Relaxed crystal structures

CH3SCl3 (P-1), relaxed in r2SCAN+D4:
{"group": "P-1", "cell": {"a": 6.169, "b": 7.646, "c": 7.495, "alpha": 53.86, "beta": 90.56, "gamma": 106.18}, "sites": [["S", "2i", 0.2404, 0.9925, 0.1731], ["Cl", "2i", 0.0279, 0.2565, -0.0289], ["Cl", "2i", 0.4494, 0.2098, 0.2285], ["Cl", "2i", 0.4255, 0.7391, 0.3272], ["C", "2i", 0.0223, 0.8154, 0.428], ["H", "2i", 0.1084, 0.7642, 0.5699], ["H", "2i", 0.9164, 0.915, 0.4086], ["H", "2i", 0.922, 0.6672, 0.4382]]}

C3H3S2I (P21/m), relaxed in r2SCAN+D4:
{"group": "P2_1/m", "cell": {"a": 9.799, "b": 8.419, "c": 4.979, "beta": 131.41}, "sites": [["S", "4f", 0.1411, 0.3726, -0.111], ["C", "4f", 0.2835, 0.3889, -0.1883], ["C", "2e", 0.3438, 0.25, -0.2276], ["H", "4f", 0.3182, 0.508, -0.2077], ["H", "2e", 0.4368, 0.25, -0.2758], ["I", "2e", 0.2358, 0.75, 0.1833]]}

HS2O4Cl3 (P-1), relaxed in r2SCAN+D4:
{"group": "P-1", "cell": {"a": 9.245, "b": 9.098, "c": 7.06, "alpha": 43.8, "beta": 107.27, "gamma": 114.47}, "sites": [["S", "2i", 0.2446, 0.9208, 0.252], ["S", "2i", 0.0065, 0.2824, -0.0098], ["Cl", "2i", 0.4181, 0.1769, 0.969], ["Cl", "2i", 0.2884, -0.0239, 0.498], ["Cl", "2i", 0.3406, 0.6706, 0.4865], ["O", "2i", 0.1007, 0.2202, 0.9388], ["O", "2i", 0.838, 0.1462, 0.0455], ["O", "2i", 0.0722, 0.2929, 0.1961], ["O", "2i", 1.0104, 0.5265, 0.7078], ["H", "2i", 0.976, 0.5993, 0.7389]]}

HS2O4Cl3 (P1), relaxed in r2SCAN+D4:
{"group": "P1", "cell": {"a": 6.336, "b": 5.98, "c": 4.881, "alpha": 101.86, "beta": 90.68, "gamma": 89.27}, "sites": [["S", "1a", 0.3397, 0.2945, 0.3329], ["S", "1a", -0.1283, -0.0119, -0.0459], ["Cl", "1a", 0.382, 0.0091, 0.4721], ["Cl", "1a", 0.0797, 0.4397, 0.5219], ["Cl", "1a", 0.5523, 0.5068, 0.5624], ["O", "1a", 0.0893, 0.0691, 0.9816], ["O", "1a", 0.7167, 0.1642, 0.0589], ["O", "1a", 0.8276, 0.8623, 0.6688], ["O", "1a", -0.1471, 0.7917, 0.1241], ["H", "1a", -0.1463, 0.8504, 0.3295]]}

H2S3O4Cl8 (C2), relaxed in r2SCAN+D4:
{"group": "C2", "cell": {"a": 9.676, "b": 9.252, "c": 9.19, "beta": 106.63}, "sites": [["S", "4c", 0.2118, 0.304, 0.1978], ["S", "2a", 0, -0.0454, 0], ["O", "4c", 0.1339, 0.0316, 0.0378], ["O", "4c", 0.9974, 0.8508, 0.1325], ["Cl", "4c", 0.2613, 0.508, 0.2833], ["Cl", "4c", 0.0206, 0.2826, 0.2475], ["Cl", "4c", 0.3424, 0.1666, 0.3393], ["Cl", "4c", 0.2784, 0.7919, 0.3482], ["H", "4c", 0.0984, 0.8303, 0.2017]]}

H4S3O6Cl6 (C2), relaxed in r2SCAN+D4:
{"group": "C2", "cell": {"a": 9.811, "b": 7.004, "c": 9.286, "beta": 88.19}, "sites": [["S", "4c", 0.2564, 0.304, 0.2378], ["S", "2a", 0, 0.0198, 0], ["O", "4c", 0.1228, 0.1397, 0.0138], ["O", "4c", 0.9813, 0.8958, 0.13], ["O", "4c", 0.8058, 0.6424, 0.7929], ["Cl", "4c", 0.3437, 0.4033, 0.4179], ["Cl", "4c", 0.0691, 0.2499, 0.3334], ["Cl", "4c", 0.3336, 0.0366, 0.237], ["H", "4c", 0.8893, 0.7067, 0.8204], ["H", "4c", 0.7428, 0.6534, 0.877]]}

OH2SCl4 (P1), relaxed in r2SCAN+D3:
{"group": "P1", "cell": {"a": 5.891, "b": 5.59, "c": 5.124, "alpha": 76.05, "beta": 105.8, "gamma": 91.77}, "sites": [["S", "1a", 0, 0, 0], ["Cl", "1a", 0.2645, 0.2272, -0.0685], ["Cl", "1a", 0.2079, 0.7102, 0.2743], ["Cl", "1a", 0.878, 0.14, 0.2722], ["Cl", "1a", 0.682, 0.3738, 0.588], ["O", "1a", 0.6589, 0.7324, 0.9864], ["H", "1a", 0.6699, 0.6231, 0.1697], ["H", "1a", 0.6754, 0.6247, 0.868]]}

CH4SCl4 (P-1), relaxed in r2SCAN+D4:
{"group": "P-1", "cell": {"a": 6.156, "b": 7.07, "c": 9.978, "alpha": 56.81, "beta": 73.24, "gamma": 89.87}, "sites": [["S", "2i", 0.1884, 0.9738, 0.1469], ["Cl", "2i", -0.0554, 0.2603, -0.0172], ["Cl", "2i", 0.3117, 0.1939, 0.1925], ["Cl", "2i", 0.3886, 0.7159, 0.2479], ["Cl", "2i", 0.6884, 0.2842, 0.3713], ["C", "2i", 0.933, 0.821, 0.3359], ["H", "2i", 0.989, 0.7614, 0.4443], ["H", "2i", 0.8185, 0.9425, 0.3225], ["H", "2i", 0.8577, 0.6787, 0.3395], ["H", "2i", 0.8308, 0.4596, 0.2194]]}

CH3SCl5 (P-1), relaxed in r2SCAN+D4:
{"group": "P-1", "cell": {"a": 6.27, "b": 7.051, "c": 10.914, "alpha": 59.54, "beta": 72.4, "gamma": 88.48}, "sites": [["S", "2i", 0.1924, 0.9886, 0.1273], ["Cl", "2i", 0.9415, 0.2655, 0.9752], ["Cl", "2i", 0.3, 0.2186, 0.1644], ["Cl", "2i", 0.3887, 0.7456, 0.2215], ["Cl", "2i", 0.6705, 0.3143, 0.326], ["Cl", "2i", 0.9561, 0.7863, 0.4632], ["C", "2i", 0.9245, 0.8518, 0.2942], ["H", "2i", 0.81, 0.9732, 0.2645], ["H", "2i", 0.8748, 0.7024, 0.2974], ["H", "2i", 0.8245, 0.4685, 0.1984]]}

CH2SCl4 (P-1), relaxed in r2SCAN+D4:
{"group": "P-1", "cell": {"a": 6.141, "b": 7.198, "c": 8.443, "alpha": 60.21, "beta": 88.84, "gamma": 105.34}, "sites": [["S", "2i", 0.2431, 0.9938, 0.1521], ["Cl", "2i", 0.0313, 0.2542, 0.9934], ["Cl", "2i", 0.4426, 0.2082, 0.2202], ["Cl", "2i", 0.4223, 0.7372, 0.2729], ["Cl", "2i", 0.0845, 0.7516, 0.5713], ["C", "2i", 1.0021, 0.8232, 0.3575], ["H", "2i", 0.8901, 0.9255, 0.33], ["H", "2i", 0.925, 0.6724, 0.3523]]}

C2H5S2Cl9 (P1), relaxed in r2SCAN+D3:
{"group": "P1", "cell": {"a": 6.207, "b": 7.013, "c": 10.766, "alpha": 59.21, "beta": 73.42, "gamma": 88.7}, "sites": [["S", "1a", 0.1924, 0.9886, 0.1273], ["S", "1a", 0.811, 0.0101, 0.8801], ["Cl", "1a", 0.9567, 0.2628, 0.9693], ["Cl", "1a", 0.0655, 0.7378, 0.0152], ["Cl", "1a", 0.2975, 0.2147, 0.1704], ["Cl", "1a", 0.7038, 0.7819, 0.8356], ["Cl", "1a", 0.3884, 0.7363, 0.2311], ["Cl", "1a", 0.5973, 0.2514, 0.7843], ["Cl", "1a", 0.9445, 0.7751, 0.4676], ["Cl", "1a", 0.0605, 0.1851, 0.544], ["Cl", "1a", 0.681, 0.3083, 0.3236], ["C", "1a", 0.9223, 0.8472, 0.2917], ["C", "1a", 0.0717, 0.1733, 0.7067], ["H", "1a", 0.8054, 0.9683, 0.2607], ["H", "1a", 0.2103, 0.0888, 0.743], ["H", "1a", 0.8762, 0.6978, 0.2926], ["H", "1a", 0.0774, 0.3395, 0.69], ["H", "1a", 0.829, 0.4624, 0.1929]]}

C2H5S2Cl9 (P1), relaxed in r2SCAN+D4:
{"group": "P1", "cell": {"a": 6.236, "b": 7.044, "c": 10.802, "alpha": 59.16, "beta": 73.41, "gamma": 88.74}, "sites": [["S", "1a", 0.1924, 0.9886, 0.1273], ["S", "1a", 0.8124, 0.0089, 0.881], ["Cl", "1a", 0.9586, 0.2619, 0.969], ["Cl", "1a", 0.0666, 0.7382, 0.0158], ["Cl", "1a", 0.2969, 0.2141, 0.1701], ["Cl", "1a", 0.7053, 0.7804, 0.8378], ["Cl", "1a", 0.3869, 0.7371, 0.2313], ["Cl", "1a", 0.5994, 0.2485, 0.7857], ["Cl", "1a", 0.9443, 0.7752, 0.4667], ["Cl", "1a", 0.0589, 0.1832, 0.5455], ["Cl", "1a", 0.6814, 0.3095, 0.3225], ["C", "1a", 0.9227, 0.8485, 0.291], ["C", "1a", 0.0716, 0.1713, 0.7075], ["H", "1a", 0.8075, 0.9701, 0.2599], ["H", "1a", 0.2096, 0.0869, 0.7434], ["H", "1a", 0.8758, 0.7004, 0.2915], ["H", "1a", 0.0781, 0.3368, 0.6908], ["H", "1a", 0.8293, 0.4637, 0.1927]]}
